Relaxed surfaces of Mo2Ta2C3 (R-3m)

Miller indices refer to the conventional cell with roughly a = 3.1 Å, c = 29.1 Å. A slab's termination, or an adsorbate's site, needn't be the most stable one. Unless it was free, the lattice is the bulk crystal's, which may come from another functional.

A (0001) slab (3 C, 2 Mo and 2 Ta atoms), relaxed in RPBE:
7
Lattice="3.1343 0 0 -1.5672 2.7144 0 0 0 22.3634" pbc="T T F"
Mo 0 0 7.482
C 0 1.81 8.515
Ta 1.567 0.905 9.832
C 0 0 11.182
Ta 0 1.81 12.531
C 1.567 0.905 13.848
Mo 0 0 14.881

A (0001) slab with CO added as an adsorbate (13 C, 8 Mo, 1 O and 8 Ta atoms), relaxed in RPBE with the first 16 atoms held:
30
Lattice="6.2686 0 0 -3.1343 5.4288 0 0 0 22.3634" pbc="T T F"
Mo 0 0 6.232
Mo 3.134 0 6.232
Mo -1.567 2.714 6.232
Mo 1.567 2.714 6.232
C 0 1.81 7.265
C 3.134 1.81 7.265
C -1.567 4.524 7.265
C 1.567 4.524 7.265
Ta 1.567 0.905 8.582
Ta 4.701 0.905 8.582
Ta 0 3.619 8.582
Ta 3.134 3.619 8.582
C 0 0 9.932
C 3.134 0 9.932
C -1.567 2.714 9.932
C 1.567 2.714 9.932
Ta -0.008 1.795 11.297
Ta 3.137 1.789 11.284
Ta -1.57 4.523 11.272
Ta 1.563 4.541 11.281
C 1.557 0.9 12.598
C -0.006 3.619 12.575
C 3.13 3.63 12.55
C 4.719 0.919 12.664
Mo 1.576 2.743 13.577
Mo -0.03 5.394 13.618
Mo -1.594 2.817 13.682
Mo -3.065 5.396 13.682
C -1.951 4.021 15.267
O -2.359 4.84 16.064

A (0001) slab with CO added as an adsorbate (13 C, 8 Mo, 1 O and 8 Ta atoms), relaxed in RPBE with the first 16 atoms held:
30
Lattice="6.2686 0 0 -3.1343 5.4288 0 0 0 22.3634" pbc="T T F"
Mo 0 0 6.232
Mo 3.134 0 6.232
Mo -1.567 2.714 6.232
Mo 1.567 2.714 6.232
C 0 1.81 7.265
C 3.134 1.81 7.265
C -1.567 4.524 7.265
C 1.567 4.524 7.265
Ta 1.567 0.905 8.582
Ta 4.701 0.905 8.582
Ta 0 3.619 8.582
Ta 3.134 3.619 8.582
C 0 0 9.932
C 3.134 0 9.932
C -1.567 2.714 9.932
C 1.567 2.714 9.932
Ta 0 1.815 11.287
Ta 3.134 1.81 11.265
Ta -1.563 4.522 11.287
Ta 1.563 4.522 11.287
C 1.571 0.907 12.594
C 4.698 0.907 12.594
C 0 3.62 12.609
C 3.134 3.616 12.595
Mo 3.134 0.013 13.629
Mo 1.576 2.708 13.629
Mo 4.693 2.708 13.629
Mo 0 0.002 13.666
C 0 0.017 15.708
O 0 0.027 16.873
